Relaxed structures: P63/mmc Dy(0001) on P63/mmc Zr2N2S(0001)

1 cell of Dy(0001) on 1 of Zr2N2S(0001), with [1-210] along [11-20]; the film is strained by −0.2% and −0.2% in the plane and +0.2% along its normal. The learned potential PET-MAD placed the film on the substrate, for up to three pairs of terminations. DFT then relaxed up to 6 Å on each side of the interface, with the rest of the substrate held and the rest of the film rigid, and the same atoms of each slab alone.

The interface (Dy5N8S4Zr8), relaxed in r2SCAN+rVV10:
25
Lattice="3.6117 0 0 -1.8059 3.1279 0 0 0 51.2" pbc="T T F"
N 1.808 1.052 6.878
Zr 0.002 2.092 7.416
S 0 0.002 9.29
Zr -0.003 2.085 11.186
N 1.806 1.043 11.621
N 0 2.085 13.362
Zr 1.806 1.043 13.807
S 0 0 15.702
Zr 1.806 1.043 17.597
N 0 2.085 18.042
N 1.806 1.043 19.783
Zr 0 2.085 20.228
S 0 0 22.123
Zr 0 2.085 24.018
N 1.806 1.043 24.463
N 0 2.086 26.223
Zr 1.806 1.043 26.615
S 0 0.007 28.595
Zr 1.809 1.051 30.289
N -0.005 2.098 31.364
Dy 0 0.014 32.707
Dy 0.032 2.151 35.824
Dy 0.032 0.077 38.597
Dy 0.035 2.161 41.462
Dy 0.043 0.07 44.211

The strained slab of P63/mmc Dy(0001) alone (Dy5), relaxed in r2SCAN+rVV10:
5
Lattice="3.6117 0 0 -1.8059 3.1279 0 0 0 25.6" pbc="T T F"
Dy -0.001 0.143 7.266
Dy 0.025 2.217 9.988
Dy 0.034 0.131 12.803
Dy 0.037 2.216 15.668
Dy 0.045 0.125 18.416
